Relaxed structures: phosphorene on SnS2

In the stack, the two sheets are strained by up to about 3% to share a cell.

The stack (P40S26Sn13), relaxed in r2SCAN+rVV10:
79
Lattice="9.7036 0 0 -3.8316 15.5046 0 0 0 22.433" pbc="T T F"
S 5.527 0.793 6.999
S 8.963 1.989 7.001
S 2.699 3.18 7
S 6.136 4.363 6.997
S -0.13 5.565 6.999
S 3.304 6.753 6.999
S 6.741 7.942 7
S 0.481 9.14 6.997
S 3.911 10.338 6.995
S -2.355 11.527 7
S 1.086 12.719 6.999
S 4.521 13.919 6.996
S -1.741 15.107 6.998
Sn 0 0.004 8.464
Sn 3.44 1.195 8.469
Sn 6.873 2.385 8.468
Sn 0.612 3.58 8.468
Sn 4.048 4.768 8.471
Sn 7.484 5.958 8.464
Sn 1.222 7.154 8.469
Sn 4.651 8.346 8.465
Sn -1.61 9.539 8.46
Sn 1.83 10.733 8.466
Sn 5.259 11.929 8.461
Sn -1.001 13.123 8.462
Sn 2.434 14.313 8.466
S 7.617 0.408 9.938
S 1.349 1.59 9.939
S 4.788 2.785 9.944
S 8.23 3.98 9.938
S 1.961 5.165 9.946
S 5.4 6.354 9.935
S -0.863 7.554 9.931
S 2.57 8.745 9.944
S 6.001 9.935 9.929
S -0.26 11.135 9.928
S 3.182 12.331 9.939
S -3.095 13.521 9.932
S 0.345 14.717 9.938
P 0.691 0.034 13.335
P 2.647 1.075 13.334
P 6.134 1.583 13.339
P 8.088 2.624 13.338
P 1.864 3.142 13.337
P 3.819 4.181 13.338
P 7.3 4.692 13.341
P -0.449 5.733 13.333
P 3.046 6.25 13.342
P 0.717 8.831 13.342
P 4.224 9.348 13.346
P 5.395 12.44 13.343
P -2.348 13.477 13.348
P 3.08 15.02 13.35
P 5.003 7.285 13.356
P -1.241 7.798 13.361
P 6.184 10.381 13.365
P -0.063 10.894 13.374
P 1.895 11.92 13.353
P 1.124 13.987 13.359
P -0.074 0.299 15.427
P 3.411 0.814 15.428
P 5.362 1.852 15.429
P 8.852 2.364 15.429
P 1.102 3.402 15.427
P 4.585 3.915 15.429
P 6.537 4.953 15.433
P 0.324 5.466 15.421
P 2.276 6.504 15.43
P 5.761 7.016 15.446
P 1.498 8.566 15.428
P 3.448 9.605 15.433
P 2.671 11.667 15.438
P 4.621 12.705 15.432
P -1.595 13.217 15.443
P 0.357 14.256 15.445
P 3.845 14.768 15.437
P -1.99 8.052 15.454
P 6.936 10.117 15.456
P -0.815 11.155 15.463
